Relaxed surfaces of LuIr2Si2 (I4/mmm)

Miller indices refer to the conventional cell with roughly a = 4.0 Å, c = 9.8 Å. A slab's termination, or an adsorbate's site, needn't be the most stable one. Unless it was free, the lattice is the bulk crystal's, which may come from another functional.

A (001) slab with N added as an adsorbate (8 Ir, 4 Lu, 1 N and 8 Si atoms), relaxed in RPBE with the first 13 atoms held:
21
Lattice="5.7706 0 0 0 5.7706 0 0 0 25.1779" pbc="T T F"
Lu 0 0 6.826
Si 2.885 0 7.496
Si 0 2.885 7.496
Ir 1.463 1.463 8.863
Ir 4.308 1.463 8.863
Ir 1.463 4.308 8.863
Ir 4.308 4.308 8.863
Si 0 0 10.083
Si 2.885 2.885 10.202
Lu 2.885 0 11.339
Lu 0 2.885 11.339
Si 0 0 12.476
Si 2.885 2.885 12.594
Ir 4.331 1.432 13.752
Ir 1.409 1.451 13.801
Ir 1.409 4.32 13.801
Ir 4.331 4.338 13.752
Si 2.859 0 15.049
Si 0.009 2.885 15.165
Lu 3.139 2.885 16.161
N 5.133 2.885 16.719

A (001) slab (8 Ir, 4 Lu and 8 Si atoms), relaxed in RPBE with the first 13 atoms held:
20
Lattice="5.7706 0 0 0 5.7706 0 0 0 25.1779" pbc="T T F"
Lu 0 0 6.826
Si 2.885 0 7.496
Si 0 2.885 7.496
Ir 1.463 1.463 8.863
Ir 4.308 1.463 8.863
Ir 1.463 4.308 8.863
Ir 4.308 4.308 8.863
Si 0 0 10.083
Si 2.885 2.885 10.202
Lu 2.885 0 11.339
Lu 0 2.885 11.339
Si 0 0 12.476
Si 2.885 2.885 12.594
Ir 1.423 1.423 13.812
Ir 4.348 1.423 13.812
Ir 1.423 4.348 13.812
Ir 4.348 4.348 13.812
Si 2.885 0 15.181
Si 0 2.885 15.181
Lu 2.885 2.885 15.851
